Relaxed crystal structures

ErBrF2 (P42/mnm), relaxed in r2SCAN:
{"group": "P4_2/mnm", "cell": {"a": 5.498, "c": 11.476}, "sites": [["Er", "4e", 0, 0, 0.1852], ["Br", "4f", 0.2368, 0.2368, 0], ["F", "8j", 0.227, 0.227, 0.2895]]}

Be2BrF3 (P21), relaxed in r2SCAN:
{"group": "P2_1", "cell": {"a": 5.695, "b": 6.868, "c": 4.779, "beta": 89.63}, "sites": [["Be", "2a", 0.3628, 0, 0.3156], ["Be", "2a", 0.7406, 0.2698, 0.1829], ["Br", "2a", 0.1307, 0.2566, 0.2243], ["F", "2a", 0.6126, 0.0813, 0.263], ["F", "2a", 0.6636, 0.4385, 0.3774], ["F", "2a", 0.688, 0.3263, 0.877]]}

Be3BrF5 (P1), relaxed in r2SCAN:
{"group": "P1", "cell": {"a": 5.095, "b": 5.571, "c": 5.533, "alpha": 82.11, "beta": 95.15, "gamma": 124.53}, "sites": [["Be", "1a", 0.466, 0.955, 0.97], ["Be", "1a", -0.0385, 0.4798, 0.6642], ["Be", "1a", 0.4864, 0.5592, 0.3601], ["Br", "1a", 0.3064, 0.2082, 0.1113], ["F", "1a", 0.7199, 0.1586, 0.7768], ["F", "1a", 0.7639, 0.5882, 0.5168], ["F", "1a", 0.1626, 0.6983, 0.8575], ["F", "1a", 0.1943, 0.4753, 0.5039], ["F", "1a", 0.5848, 0.8385, 0.1887]]}

Li4BrF3 (P-62c), relaxed in r2SCAN:
{"group": "P-62c", "cell": {"a": 5.146, "c": 10.205}, "sites": [["Li", "6g", 0.3436, 0, 0], ["Li", "2c", "1/3", "2/3", 0.25], ["Br", "2d", "2/3", "1/3", 0.25], ["F", "2a", 0, 0, 0], ["F", "4f", "1/3", "2/3", 0.0715]]}

Ca(BF4)Br (R3m), relaxed in r2SCAN:
{"group": "R3m", "cell": {"a": 5.078, "c": 17.418}, "sites": [["Ca", "3a", 0, 0, 0], ["B", "3a", 0, 0, 0.2124], ["Br", "3a", 0, 0, 0.7058], ["F", "3a", 0, 0, 0.1322], ["F", "9b", 0.1836, 0.8164, 0.906]]}

Be3BrF5 (C2), relaxed in r2SCAN:
{"group": "C2", "cell": {"a": 7.076, "b": 6.775, "c": 5.946, "beta": 104.39}, "sites": [["Be", "2a", 0, 0.227, 0], ["Be", "4c", 0.9037, 0.8705, 0.1791], ["Br", "2b", 0, 0.6925, 0.5], ["F", "2a", 0, 0.7717, 0], ["F", "4c", 0.9671, 0.0889, 0.1984], ["F", "4c", 0.6804, 0.8582, 0.0914]]}

Li3BeBrF4 (R3m), relaxed in r2SCAN:
{"group": "R3m", "cell": {"a": 6.42, "c": 10.492}, "sites": [["Li", "9b", 0.135, 0.865, 0], ["Be", "3a", 0, 0, 0.7339], ["Br", "3a", 0, 0, 0.2344], ["F", "3a", 0, 0, 0.8878], ["F", "9b", 0.1335, 0.8665, 0.6905]]}
